Relaxed structures from a DFT study of these cases:
- MoF6 adsorbed on a full inhibitor layer of butylphosphonic acid (bound by BuPO3H2 + OH* → PC4H10O3* + H2O; 5.4 per nm²) on amorphous Al2O3 with 7.2 OH per nm²
- the reaction [C4H9O3P]H* + MoF6 → [C4H9O3P]MoF5* + HF at a full inhibitor layer of butylphosphonic acid (bound by BuPO3H2 + OH* → PC4H10O3* + H2O; 5.4 per nm²) on amorphous Al2O3 with 7.2 OH per nm²
- the reaction O-H* + MoF6 → O-MoF5* + HF at a full inhibitor layer of butylphosphonic acid (bound by BuPO3H2 + OH* → PC4H10O3* + H2O; 5.4 per nm²) on amorphous Al2O3 with 7.2 OH per nm²
- the reaction MoF6 → MoF5* + F* at a full inhibitor layer of butylphosphonic acid (bound by BuPO3H2 + OH* → PC4H10O3* + H2O; 5.4 per nm²) on amorphous Al2O3 with 7.2 OH per nm²
- MoF6 adsorbed on a full inhibitor layer of butylphosphonic acid (bound by BuPO3H2 + OH* → PC4H10O3* + H2O; 5.4 per nm²), less one molecule per cell, on amorphous Al2O3 with 7.2 OH per nm²
- the reaction [C4H9O3P]H* + MoF6 → [C4H9O3P]MoF5* + HF at a full inhibitor layer of butylphosphonic acid (bound by BuPO3H2 + OH* → PC4H10O3* + H2O; 5.4 per nm²), less one molecule per cell, on amorphous Al2O3 with 7.2 OH per nm²
- the reaction O-H* + MoF6 → O-MoF5* + HF at a full inhibitor layer of butylphosphonic acid (bound by BuPO3H2 + OH* → PC4H10O3* + H2O; 5.4 per nm²), less one molecule per cell, on amorphous Al2O3 with 7.2 OH per nm²
- the reaction MoF6 → MoF5* + F* at a full inhibitor layer of butylphosphonic acid (bound by BuPO3H2 + OH* → PC4H10O3* + H2O; 5.4 per nm²), less one molecule per cell, on amorphous Al2O3 with 7.2 OH per nm²

They can include metastable forms and reference structures, such as a clean host or a free molecule. Learned potentials proposed many of the starting structures, and made any amorphous part.

A slab (Al36C24F6H68MoO73P6), relaxed in r2SCAN+rVV10 with the first 52 atoms held:
214
Lattice="10.3634 0 0 -0.0736 10.699 0 0 0 32.5" pbc="T T F"
H 0.559 4.656 6
H 9.607 0.713 6.199
H 5.632 10.403 6.731
O 0.467 5.129 6.829
O 9.748 10.666 6.761
H 9.216 6.821 7.071
O 5.081 10.394 7.52
H 5.85 3.325 7.611
H 1.074 0.032 7.696
O 8.667 6.339 7.703
O 9.895 2.857 7.856
O 7.309 9.059 7.923
O 7.394 1.112 8.008
O 5.21 2.731 8.013
O 2.407 3.369 8.13
Al 9.449 4.684 8.081
Al 1.776 5.05 8.104
O 2.843 6.349 8.106
Al 8.641 10.293 8.097
O 1.708 0.529 8.281
Al 1.059 2.227 8.485
Al 5.694 1.061 8.626
O 7.882 4.029 8.639
O 9.609 8.793 8.656
Al 8.473 2.212 8.85
Al 5.698 9.097 8.78
Al 8.071 7.672 8.858
O 3.776 9.044 9.201
Al 3.864 3.176 9.336
O 0.419 4.942 9.326
O 9.387 0.712 9.424
Al 3.141 7.388 9.432
O 4.031 1.361 9.509
O 6.329 7.542 9.528
Al 2.936 10.63 9.5
O 5.972 10.427 9.972
Al 6.879 4.149 10.114
O 0.801 2.328 10.245
O 5.134 4.168 10.174
Al 10.305 8.272 10.16
O 1.593 7.613 10.329
O 9.011 7.104 10.36
O 7.605 2.534 10.503
O 2.728 4.054 10.619
Al 0.226 0.58 10.739
O 4.096 6.629 10.674
Al 0.954 4.024 10.781
O 1.936 10.629 10.955
O 7.274 5.504 11.122
Al 5.875 6.843 11.183
O 9.971 9.604 11.252
Al 4.009 4.947 11.604
Al 8.9 5.937 11.696
Al 5.875 10.214 11.691
O 10.031 4.523 11.927
Al 8.23 1.943 12.053
Al 1.989 7.291 12.099
O 6.252 8.475 12.158
O 9.884 1.354 12.256
O 4.414 0.157 12.356
O 7.176 0.538 12.508
O 4.616 3.438 12.637
O 2.457 5.632 12.572
Al 2.543 10.35 12.645
O 5.237 5.894 12.652
O 0.303 7.475 12.684
Al 10.074 9.165 12.91
Al 4.161 1.805 13.119
O 2.778 8.558 13.099
O 7.746 3.227 13.219
O 2.478 1.451 13.307
O 8.589 5.997 13.441
O 0.893 10.277 13.466
Al 0.736 1.331 13.791
Al 6.058 3.534 13.754
Al 9.443 4.375 13.826
Al 6.987 8.465 13.8
O 8.71 8.653 13.851
Al 6.886 0.745 14.268
O 5.533 1.861 14.294
Al 2.11 5.355 14.28
O 10.301 2.81 14.353
Al 4.984 6.092 14.35
Al 9.762 7.024 14.416
O 0.415 5.491 14.559
O 6.215 9.837 14.658
O 6.148 7.314 14.828
O 3.334 6.6 14.859
O 2.853 3.954 15.035
Al 2.606 8.258 15.046
O 8.314 1.011 15.14
O 5.722 4.652 15.058
O 0.812 8.118 15.156
O 3.473 9.931 15.302
O 8.565 4.136 15.545
Al 9.076 2.47 15.619
H 2.816 10.606 15.59
O 1.108 0.754 15.679
H 6.54 6.936 15.699
O 8.899 7.207 16.02
H 0.479 8.395 16.022
Al 5.137 9.855 16.034
H 8.905 10.413 16.19
H 8.901 4.608 16.376
P 3.022 3.785 16.564
H 0.748 4.134 16.672
O 3.117 2.242 16.781
O 6.55 2.76 16.892
O 6.846 6.128 16.899
O 9.567 10.187 16.896
O 5.838 0.428 16.987
P 0.297 0.707 16.962
Al 6.04 4.497 16.953
O 2.651 8.105 16.98
O 9.865 2.014 17.137
O 4.259 4.428 17.15
H 1.621 5.547 17.207
O 5.086 8.536 17.159
C 1.564 4.457 17.317
P 8.324 6.547 17.28
H 3.756 2.065 17.56
O 9.095 5.349 17.737
P 6.099 1.66 17.869
P 3.834 8.067 17.952
H 7.92 8.739 18.138
H 1.433 10.017 18.337
C 1.224 0.368 18.429
H 2.137 0.959 18.391
H 8.187 0.807 18.522
O 4.078 6.662 18.492
O 4.785 1.939 18.61
C 8.162 7.77 18.58
C 1.276 4.08 18.77
O 6.429 4.362 18.805
H 0.195 3.967 18.853
H 1.715 3.11 19.016
H 3.659 10.179 19.001
C 7.376 1.305 19.053
H 10.155 8.48 19.066
H 7.284 7.458 19.155
H 4.711 6.473 19.318
C 3.541 9.148 19.347
H 7.763 2.282 19.358
H 1.447 6.105 19.452
C 9.381 7.841 19.505
H 9.831 6.848 19.582
H 2.483 9.009 19.577
C 0.467 0.634 19.736
H 0.064 1.651 19.72
H 4.21 2.484 19.695
C 1.744 5.104 19.788
H 2.83 5.111 19.843
H 9.901 10.657 19.793
H 6.896 10.127 20.038
P 6.362 4.867 20.224
C 6.89 0.496 20.26
H 5.835 0.693 20.439
F 3.573 2.84 20.434
O 5.57 6.126 20.387
H 5.336 8.504 20.424
H 8.573 5.666 20.48
C 4.345 8.908 20.639
H 2.244 1.108 20.833
H 8.412 3.982 20.928
C 8.989 8.334 20.895
H 8.792 9.405 20.86
C 1.373 0.461 20.954
C 7.949 4.969 21.036
H 1.683 10.139 20.978
O 5.773 3.658 21.132
C 1.142 4.802 21.144
H 0.059 4.887 21.096
H 4.503 9.879 21.113
H 3.393 7.043 21.182
H 8.032 7.874 21.163
H 8.737 0.757 21.313
C 7.672 0.843 21.52
H 1.375 3.784 21.454
C 3.628 8.007 21.637
H 7.502 1.898 21.747
H 0.621 8.471 21.729
H 1.505 5.474 21.922
H 2.673 8.474 21.9
F 3.832 4.857 21.989
C 10.017 8.032 21.971
F 4.581 1.411 22.147
H 10.168 6.958 22.079
C 0.71 0.758 22.291
H 0.298 1.77 22.321
H 10.268 0.056 22.508
Mo 4.557 3.24 22.499
C 7.798 5.345 22.524
H 7.392 9.637 22.555
C 7.311 0.003 22.737
H 7.976 6.415 22.65
H 5.406 7.342 22.665
F 2.812 2.783 22.912
H 6.767 5.194 22.859
C 4.444 7.8 22.903
H 9.707 8.428 22.941
H 6.268 0.141 23.015
H 1.442 0.681 23.096
H 9.758 4.76 23.217
H 8.552 3.487 23.292
F 6.094 2.726 23.412
H 4.635 8.752 23.405
C 8.711 4.558 23.46
H 7.92 0.29 23.598
H 3.928 7.143 23.605
F 4.442 4.106 24.131
C 8.439 4.897 24.918
H 8.601 5.961 25.109
H 7.405 4.663 25.183
H 9.094 4.336 25.585

A slab (Al36C24F5H67MoO73P6), relaxed in r2SCAN+rVV10 with the first 52 atoms held:
212
Lattice="10.3634 0 0 -0.0736 10.699 0 0 0 32.5" pbc="T T F"
H 0.559 4.656 6
H 9.607 0.713 6.199
H 5.632 10.403 6.731
O 0.467 5.129 6.829
O 9.748 10.666 6.761
H 9.216 6.821 7.071
O 5.081 10.394 7.52
H 5.85 3.325 7.611
H 1.074 0.032 7.696
O 8.667 6.339 7.703
O 9.895 2.857 7.856
O 7.309 9.059 7.923
O 7.394 1.112 8.008
O 5.21 2.731 8.013
O 2.407 3.369 8.13
Al 9.449 4.684 8.081
Al 1.776 5.05 8.104
O 2.843 6.349 8.106
Al 8.641 10.293 8.097
O 1.708 0.529 8.281
Al 1.059 2.227 8.485
Al 5.694 1.061 8.626
O 7.882 4.029 8.639
O 9.609 8.793 8.656
Al 8.473 2.212 8.85
Al 5.698 9.097 8.78
Al 8.071 7.672 8.858
O 3.776 9.044 9.201
Al 3.864 3.176 9.336
O 0.419 4.942 9.326
O 9.387 0.712 9.424
Al 3.141 7.388 9.432
O 4.031 1.361 9.509
O 6.329 7.542 9.528
Al 2.936 10.63 9.5
O 5.972 10.427 9.972
Al 6.879 4.149 10.114
O 0.801 2.328 10.245
O 5.134 4.168 10.174
Al 10.305 8.272 10.16
O 1.593 7.613 10.329
O 9.011 7.104 10.36
O 7.605 2.534 10.503
O 2.728 4.054 10.619
Al 0.226 0.58 10.739
O 4.096 6.629 10.674
Al 0.954 4.024 10.781
O 1.936 10.629 10.955
O 7.274 5.504 11.122
Al 5.875 6.843 11.183
O 9.971 9.604 11.252
Al 4.009 4.947 11.604
Al 8.901 5.94 11.699
Al 5.88 10.214 11.692
O 10.036 4.529 11.929
Al 8.234 1.944 12.053
Al 1.989 7.281 12.098
O 6.261 8.469 12.147
O 9.889 1.358 12.255
O 4.416 0.156 12.35
O 7.181 0.541 12.501
O 4.615 3.439 12.636
O 2.465 5.628 12.592
Al 2.545 10.356 12.641
O 5.235 5.899 12.653
O 0.303 7.468 12.677
Al 10.083 9.16 12.911
Al 4.166 1.804 13.117
O 2.775 8.56 13.09
O 7.752 3.231 13.215
O 2.481 1.456 13.3
O 8.59 5.999 13.445
O 0.898 10.281 13.463
Al 6.062 3.532 13.743
Al 0.74 1.336 13.791
Al 9.454 4.38 13.826
Al 6.999 8.449 13.784
O 8.719 8.645 13.856
Al 6.895 0.739 14.266
O 5.542 1.859 14.285
Al 2.115 5.355 14.309
O 10.307 2.817 14.351
Al 4.979 6.099 14.352
Al 9.758 7.026 14.426
O 0.416 5.499 14.57
O 6.219 9.823 14.615
O 6.163 7.306 14.825
O 3.334 6.622 14.875
O 5.723 4.653 15.042
Al 2.596 8.285 15.018
O 8.34 1.008 15.112
O 2.832 3.962 15.094
O 0.8 8.132 15.136
O 3.496 9.952 15.27
O 8.572 4.145 15.543
Al 9.077 2.474 15.616
H 2.848 10.624 15.586
O 1.123 0.759 15.671
H 6.558 6.925 15.69
H 0.469 8.436 15.994
Al 5.159 9.842 16.003
O 8.908 7.204 16.05
H 8.904 10.433 16.165
H 8.915 4.606 16.372
P 3.022 3.785 16.628
H 0.756 4.205 16.771
O 5.972 0.385 16.914
P 0.304 0.708 16.948
O 3.104 2.271 16.897
O 6.593 2.752 16.856
Al 6.045 4.475 16.911
O 6.852 6.113 16.904
O 9.565 10.194 16.87
O 2.598 8.207 16.961
O 9.878 2.018 17.131
O 5.058 8.513 17.124
O 4.28 4.452 17.154
H 1.67 5.596 17.291
P 8.325 6.533 17.301
C 1.591 4.508 17.401
H 3.862 2.081 17.69
P 6.121 1.632 17.816
O 9.094 5.337 17.766
P 3.785 8.117 17.917
H 7.936 8.725 18.196
H 1.372 9.969 18.315
C 1.215 0.332 18.414
H 2.152 0.884 18.383
O 3.918 6.687 18.443
H 8.203 0.791 18.526
O 4.813 1.883 18.537
C 8.143 7.741 18.624
O 6.405 4.363 18.787
H 0.217 4.005 18.932
C 1.3 4.123 18.856
C 7.4 1.33 19.027
H 3.771 10.227 18.982
H 1.743 3.151 19.082
H 7.236 7.435 19.158
H 10.157 8.337 19.171
H 7.804 2.316 19.27
H 4.503 6.451 19.257
C 3.595 9.202 19.323
H 1.54 6.148 19.527
C 9.323 7.77 19.602
H 2.541 9.133 19.587
H 9.866 0.104 19.708
C 0.465 0.62 19.719
H 9.7 6.752 19.729
H 0.249 1.689 19.783
C 1.748 5.139 19.9
H 2.83 5.094 20.041
H 6.942 10.218 20.141
P 6.17 4.801 20.195
C 6.909 0.598 20.282
H 5.35 8.365 20.34
H 5.845 0.784 20.413
O 5.315 6.004 20.402
H 8.327 5.57 20.587
C 4.424 8.891 20.584
H 2.317 0.505 20.793
C 1.285 0.169 20.925
H 8.873 9.439 20.89
H 1.246 9.777 20.926
F 2.931 2.728 20.974
O 5.405 3.547 20.978
H 8.169 3.896 21.042
C 8.926 8.351 20.961
H 4.721 9.841 21.025
C 7.684 4.873 21.129
H 10.326 5.12 21.095
C 1.029 4.938 21.223
H 3.32 7.149 21.249
H 7.904 8.025 21.192
H 8.724 1.044 21.344
C 7.651 1.041 21.541
H 1.132 3.918 21.595
C 3.652 8.112 21.644
H 7.391 2.084 21.745
H 0.526 8.146 21.883
H 2.754 8.681 21.904
H 1.397 5.614 21.996
C 9.84 7.953 22.111
F 4.439 1.158 22.152
C 0.775 0.642 22.277
H 0.629 1.725 22.292
Mo 4.219 2.995 22.256
H 9.755 6.889 22.329
H 10.192 0.171 22.542
F 3.824 4.772 22.544
C 7.485 5.278 22.599
H 7.495 9.853 22.622
H 7.6 6.361 22.692
H 5.389 7.336 22.664
C 7.356 0.212 22.784
H 6.463 5.072 22.925
C 4.485 7.901 22.899
H 9.59 8.501 23.022
H 6.311 0.292 23.08
H 1.494 0.399 23.061
H 9.478 4.76 23.248
H 4.783 8.859 23.332
H 8.293 3.49 23.467
H 7.962 0.55 23.628
F 2.931 2.732 23.561
F 5.525 2.942 23.56
C 8.444 4.572 23.551
H 3.932 7.343 23.656
C 8.233 5.012 24.992
H 8.407 6.085 25.101
H 7.209 4.807 25.314
H 8.909 4.493 25.671

A slab (Al36C20F6H59MoO71P5), relaxed in r2SCAN+rVV10 with the first 52 atoms held:
198
Lattice="10.3634 0 0 -0.0736 10.699 0 0 0 32.5" pbc="T T F"
H 0.559 4.656 6
H 9.607 0.713 6.199
H 5.632 10.403 6.731
O 0.467 5.129 6.829
O 9.748 10.666 6.761
H 9.216 6.821 7.071
O 5.081 10.394 7.52
H 5.85 3.325 7.611
H 1.074 0.032 7.696
O 8.667 6.339 7.703
O 9.895 2.857 7.856
O 7.309 9.059 7.923
O 7.394 1.112 8.008
O 5.21 2.731 8.013
O 2.407 3.369 8.13
Al 9.449 4.684 8.081
Al 1.776 5.05 8.104
O 2.843 6.349 8.106
Al 8.641 10.293 8.097
O 1.708 0.529 8.281
Al 1.059 2.227 8.485
Al 5.694 1.061 8.626
O 7.882 4.029 8.639
O 9.609 8.793 8.656
Al 8.473 2.212 8.85
Al 5.698 9.097 8.78
Al 8.071 7.672 8.858
O 3.776 9.044 9.201
Al 3.864 3.176 9.336
O 0.419 4.942 9.326
O 9.387 0.712 9.424
Al 3.141 7.388 9.432
O 4.031 1.361 9.509
O 6.329 7.542 9.528
Al 2.936 10.63 9.5
O 5.972 10.427 9.972
Al 6.879 4.149 10.114
O 0.801 2.328 10.245
O 5.134 4.168 10.174
Al 10.305 8.272 10.16
O 1.593 7.613 10.329
O 9.011 7.104 10.36
O 7.605 2.534 10.503
O 2.728 4.054 10.619
Al 0.226 0.58 10.739
O 4.096 6.629 10.674
Al 0.954 4.024 10.781
O 1.936 10.629 10.955
O 7.274 5.504 11.122
Al 5.875 6.843 11.183
O 9.971 9.604 11.252
Al 4.009 4.947 11.604
Al 8.909 5.926 11.716
Al 5.854 10.253 11.691
O 10.03 4.495 11.934
Al 8.227 1.973 12.057
Al 1.964 7.241 12.077
O 6.208 8.526 12.186
O 9.875 1.381 12.25
O 4.414 0.211 12.39
O 7.154 0.572 12.51
O 2.444 5.585 12.577
O 5.262 5.901 12.64
O 0.269 7.438 12.649
Al 2.537 10.369 12.647
O 4.596 3.488 12.717
Al 10.069 9.147 12.908
O 2.762 8.536 13.016
Al 4.148 1.846 13.172
O 7.691 3.228 13.223
O 2.46 1.484 13.324
O 0.88 10.291 13.421
O 8.596 5.952 13.463
Al 0.691 1.335 13.799
Al 6.054 3.637 13.827
Al 6.954 8.606 13.824
O 8.682 8.66 13.831
Al 9.446 4.308 13.891
Al 6.93 0.839 14.259
Al 2.118 5.269 14.304
Al 4.992 6.202 14.305
O 5.542 1.946 14.391
Al 9.776 6.986 14.388
O 10.268 2.756 14.473
O 0.431 5.464 14.58
O 6.18 9.977 14.734
O 3.319 6.569 14.778
O 6.132 7.424 14.828
Al 2.59 8.235 14.906
O 0.808 8.144 15.042
O 8.393 0.985 15.096
O 5.67 4.801 15.128
O 3.345 9.926 15.136
O 2.729 3.877 15.217
H 2.579 10.515 15.444
O 8.531 4.121 15.51
O 1.234 0.558 15.659
H 6.582 7.106 15.701
Al 8.981 2.437 15.886
H 0.44 8.484 15.87
O 9.053 7.261 16.036
Al 4.936 10.063 15.977
H 8.902 10.488 16.085
H 8.829 4.634 16.317
H 5.283 1.619 16.411
P 2.966 3.639 16.724
O 2.735 8.042 16.807
O 9.547 10.138 16.776
P 0.4 0.527 16.93
O 4.936 0.853 16.896
O 6.971 6.367 16.917
Al 5.699 5.066 17.013
H 3.476 1.605 17.092
O 2.652 2.168 17.139
O 4.42 3.791 17.104
O 5.097 8.778 17.144
O 10.132 1.895 17.184
O 7.55 2.363 17.166
H 1.894 5.667 17.264
P 8.478 6.591 17.278
H 0.841 4.288 17.473
O 4.494 6.348 17.502
P 4.005 7.781 17.616
C 1.854 4.649 17.666
O 9.176 5.323 17.667
H 1.254 9.502 18.191
H 2.263 0.279 18.417
H 5.599 1.382 18.409
O 6.507 4.287 18.419
C 1.177 10.58 18.368
P 7.117 2.892 18.515
H 7.836 8.56 18.479
C 8.514 7.722 18.67
H 9.526 8.14 18.721
O 6.074 1.867 19.127
C 2.167 4.656 19.163
H 9.145 3.669 19.34
H 3.195 5 19.318
C 3.627 8.185 19.313
H 3.416 9.259 19.297
H 1.077 6.49 19.378
H 9.728 10.636 19.549
H 2.117 3.633 19.552
H 2.683 7.694 19.558
C 0.504 0.164 19.675
H 8.893 1.965 19.719
C 8.419 2.947 19.724
H 0.575 1.233 19.901
H 0.205 5.092 19.906
C 1.196 5.548 19.928
H 7.15 6.607 19.926
H 8.808 6.09 20.024
C 8.178 6.98 19.963
H 5.644 8.28 20.091
C 4.665 7.893 20.392
F 3.65 1.233 20.476
H 4.779 6.81 20.519
H 0.858 8.983 20.613
C 0.976 10.05 20.84
H 2.052 10.21 20.924
C 7.943 3.303 21.13
H 7.441 4.277 21.124
F 4.586 3.536 21.237
C 8.398 7.821 21.21
H 9.392 8.27 21.152
H 7.691 8.66 21.229
H 7.201 2.567 21.448
C 1.625 5.825 21.362
H 2.663 6.164 21.404
H 4.251 9.634 21.547
C 4.227 8.552 21.699
H 1.003 6.594 21.826
H 9.774 4.126 21.903
H 3.179 8.3 21.889
H 9.662 2.386 22.02
F 2.197 2.709 21.975
H 1.553 4.929 21.98
Mo 3.914 2.068 22.085
C 9.085 3.308 22.138
H 9.584 10.303 22.097
F 5.555 1.275 22.227
C 0.309 10.381 22.167
H 0.621 0.699 22.481
H 9.085 6.243 22.513
H 7.341 6.477 22.545
C 8.297 6.999 22.486
H 6.092 8.513 22.806
C 5.056 8.194 22.919
F 3.232 0.634 23.009
H 0.643 9.707 22.959
H 5.056 7.114 23.092
H 8.396 7.617 23.382
C 8.598 3.424 23.575
F 4.162 2.952 23.67
H 8.006 4.33 23.72
H 7.964 2.572 23.836
H 4.656 8.674 23.813
H 9.429 3.451 24.282

A slab (Al36C20F6H59MoO71P5), relaxed in r2SCAN+rVV10 with the first 52 atoms held:
198
Lattice="10.3634 0 0 -0.0736 10.699 0 0 0 32.5" pbc="T T F"
H 0.559 4.656 6
H 9.607 0.713 6.199
H 5.632 10.403 6.731
O 0.467 5.129 6.829
O 9.748 10.666 6.761
H 9.216 6.821 7.071
O 5.081 10.394 7.52
H 5.85 3.325 7.611
H 1.074 0.032 7.696
O 8.667 6.339 7.703
O 9.895 2.857 7.856
O 7.309 9.059 7.923
O 7.394 1.112 8.008
O 5.21 2.731 8.013
O 2.407 3.369 8.13
Al 9.449 4.684 8.081
Al 1.776 5.05 8.104
O 2.843 6.349 8.106
Al 8.641 10.293 8.097
O 1.708 0.529 8.281
Al 1.059 2.227 8.485
Al 5.694 1.061 8.626
O 7.882 4.029 8.639
O 9.609 8.793 8.656
Al 8.473 2.212 8.85
Al 5.698 9.097 8.78
Al 8.071 7.672 8.858
O 3.776 9.044 9.201
Al 3.864 3.176 9.336
O 0.419 4.942 9.326
O 9.387 0.712 9.424
Al 3.141 7.388 9.432
O 4.031 1.361 9.509
O 6.329 7.542 9.528
Al 2.936 10.63 9.5
O 5.972 10.427 9.972
Al 6.879 4.149 10.114
O 0.801 2.328 10.245
O 5.134 4.168 10.174
Al 10.305 8.272 10.16
O 1.593 7.613 10.329
O 9.011 7.104 10.36
O 7.605 2.534 10.503
O 2.728 4.054 10.619
Al 0.226 0.58 10.739
O 4.096 6.629 10.674
Al 0.954 4.024 10.781
O 1.936 10.629 10.955
O 7.274 5.504 11.122
Al 5.875 6.843 11.183
O 9.971 9.604 11.252
Al 4.009 4.947 11.604
Al 8.911 5.923 11.715
Al 5.859 10.254 11.694
O 10.029 4.491 11.934
Al 8.228 1.975 12.06
Al 1.97 7.243 12.076
O 6.21 8.526 12.186
O 9.875 1.379 12.257
O 4.416 0.213 12.389
O 7.161 0.57 12.528
O 2.442 5.584 12.575
O 5.261 5.904 12.639
O 0.273 7.431 12.642
Al 2.539 10.377 12.638
O 4.598 3.483 12.709
Al 10.078 9.141 12.906
O 2.764 8.549 13.015
Al 4.15 1.843 13.179
O 7.704 3.232 13.23
O 2.463 1.482 13.344
O 0.887 10.291 13.397
O 8.594 5.949 13.462
Al 0.692 1.326 13.817
Al 6.057 3.629 13.811
Al 6.961 8.595 13.822
O 8.686 8.659 13.824
Al 9.44 4.302 13.898
Al 6.92 0.831 14.279
Al 2.118 5.29 14.309
Al 4.996 6.205 14.305
O 5.54 1.944 14.389
Al 9.772 6.983 14.383
O 10.252 2.744 14.486
O 0.43 5.461 14.58
O 3.321 6.593 14.746
O 6.188 9.955 14.745
O 6.14 7.421 14.84
Al 2.582 8.247 14.896
O 0.797 8.156 15.019
O 5.706 4.804 15.099
O 8.325 1.028 15.198
O 2.747 3.921 15.231
O 3.373 9.923 15.185
O 8.547 4.144 15.543
H 2.614 10.519 15.47
O 1.156 0.499 15.628
H 6.594 7.095 15.706
Al 8.995 2.467 15.943
H 0.445 8.454 15.87
O 9.052 7.257 16.028
Al 4.977 10.001 16.023
H 8.839 10.554 16.187
H 8.869 4.662 16.336
H 5.519 1.543 16.52
P 3.076 3.515 16.676
O 2.681 8.004 16.792
P 0.395 0.531 16.941
O 2.827 1.989 16.869
O 6.988 6.356 16.936
O 9.494 10.193 16.867
O 5.118 0.779 16.962
H 3.698 1.495 16.966
O 4.539 3.667 17.026
Al 5.739 5.03 16.974
O 10.199 1.931 17.195
O 5.034 8.719 17.209
O 7.642 2.446 17.313
O 4.451 6.26 17.315
P 8.494 6.612 17.296
P 3.946 7.672 17.575
H 1.012 3.925 17.728
H 1.975 5.39 17.662
O 9.215 5.368 17.718
C 2.022 4.318 17.866
H 2.342 0.23 18.308
H 1.207 9.526 18.29
C 1.226 10.618 18.364
H 5.712 1.372 18.518
O 6.464 4.343 18.478
H 9.441 8.413 18.486
H 7.697 8.527 18.472
P 7.136 2.981 18.633
C 8.528 7.828 18.617
O 6.124 1.913 19.232
C 2.558 4.012 19.271
C 3.561 7.793 19.315
H 2.753 2.936 19.355
H 3.531 4.495 19.406
H 2.616 7.25 19.439
H 9.093 3.865 19.49
H 3.355 8.842 19.544
H 9.961 0.153 19.671
C 0.668 0.389 19.676
H 0.74 1.48 19.738
C 8.36 3.171 19.91
H 4.893 6.211 19.933
C 8.51 7.206 20.01
H 8.843 2.203 20.07
H 9.38 6.548 20.111
H 7.632 6.563 20.128
H 0.641 3.95 20.232
H 5.534 7.821 20.19
C 4.619 7.222 20.254
C 1.617 4.414 20.396
H 1.439 5.497 20.37
H 9.234 9.057 20.812
H 1.18 9.366 20.829
F 5.068 10.323 20.893
C 1.247 10.459 20.901
H 2.317 10.698 20.901
H 7.317 4.692 21.026
C 8.532 8.269 21.103
C 7.765 3.712 21.211
H 7.55 8.752 21.154
H 6.945 3.068 21.536
H 3.159 6.663 21.723
C 4.127 7.176 21.696
H 2.279 2.91 21.8
C 2.165 3.996 21.753
F 7.232 0.742 21.928
H 3.153 4.426 21.933
F 4.899 1.984 21.96
H 9.507 4.615 22.083
H 3.931 8.192 22.053
H 9.975 0.025 22.209
C 0.685 0.231 22.202
H 0.811 1.309 22.329
C 8.793 3.821 22.33
H 5.256 5.432 22.304
H 9.373 2.892 22.381
H 9.952 7.341 22.445
Mo 5.541 0.37 22.517
C 8.927 7.723 22.466
H 1.51 4.3 22.572
C 5.109 6.469 22.617
H 6.083 6.961 22.595
H 8.28 6.896 22.766
F 6.067 9.455 23.149
H 1.056 10.437 23.067
F 3.795 10.62 23.124
H 8.871 8.488 23.243
C 8.151 4.095 23.682
H 7.526 4.991 23.651
H 4.763 6.462 23.653
H 7.509 3.263 23.983
F 5.941 1.129 24.136
H 8.899 4.238 24.464
